Relaxed structures: I41/amd LuVO4(100) on P63/mmc MoTe2(0001)

1 cell of LuVO4(100) on 4 of MoTe2(0001), with [001] along [1-100]; the film is strained by +2.1% and −0.9% in the plane and +0.0% along its normal. The learned potential PET-MAD placed the film on the substrate, for up to three pairs of terminations. DFT then relaxed up to 6 Å on each side of the interface, with the rest of the substrate held and the rest of the film rigid, and the same atoms of each slab alone.

The strained slab of I41/amd LuVO4(100) alone (12 Lu, 48 O and 12 V atoms), relaxed in r2SCAN+rVV10:
72
Lattice="0 6.1415 0 -7.0916 0 0 0 0 33.6" pbc="T T F"
O -1.771 1.394 6.882
O -5.323 2.25 6.883
V -1.775 2.576 8.05
O -3.083 3.713 8.011
O -0.463 3.711 8.021
O -6.63 6.076 8.023
O -4.011 6.073 8.012
V -5.319 1.068 8.051
Lu -5.319 4.087 8.205
Lu -1.775 5.699 8.204
O -1.785 1.525 9.43
O -5.308 2.12 9.43
O -5.318 4.555 10.308
O -1.774 5.232 10.307
O -6.639 0.62 11.584
O -3.994 0.595 11.612
Lu -1.774 1.05 11.578
Lu -5.318 2.596 11.579
O -0.453 3.026 11.584
O -3.098 3.052 11.613
V -1.764 4.108 11.602
V -5.328 5.68 11.602
O -5.384 4.593 12.91
O -1.707 5.196 12.909
O -1.826 1.518 13.742
O -5.266 2.128 13.744
V -5.333 1.046 15.064
V -1.761 2.598 15.062
O -3.068 3.667 15.058
O -0.425 3.669 15.067
Lu -5.316 4.114 15.063
Lu -1.781 5.67 15.064
O -6.672 6.122 15.068
O -4.025 6.122 15.058
O -1.838 1.523 16.384
O -5.253 2.125 16.383
O -5.372 4.588 17.216
O -1.72 5.199 17.218
O -6.614 0.596 18.532
O -3.971 0.598 18.542
Lu -1.77 1.043 18.537
Lu -5.327 2.599 18.538
O -3.126 3.051 18.542
O -0.479 3.051 18.532
V -1.787 4.117 18.538
V -5.307 5.669 18.536
O -5.384 4.593 19.859
O -1.707 5.196 19.857
O -1.826 1.518 20.69
O -5.266 2.128 20.693
V -5.31 1.048 22.006
V -1.783 2.597 22.004
O -3.097 3.672 22.019
O -0.451 3.654 22.004
Lu -5.322 4.131 22.037
Lu -1.772 5.655 22.036
O -6.645 6.138 22.005
O -3.998 6.11 22.02
O -1.778 1.494 23.31
O -5.315 2.151 23.311
O -5.324 4.601 24.208
O -1.765 5.181 24.207
Lu -1.776 1.016 25.434
Lu -5.322 2.619 25.437
O -6.629 0.628 25.633
O -4.013 0.631 25.635
O -3.084 3.014 25.628
O -0.466 3.006 25.636
V -1.772 4.137 25.592
V -5.321 5.643 25.594
O -5.324 4.465 26.767
O -1.777 5.313 26.765
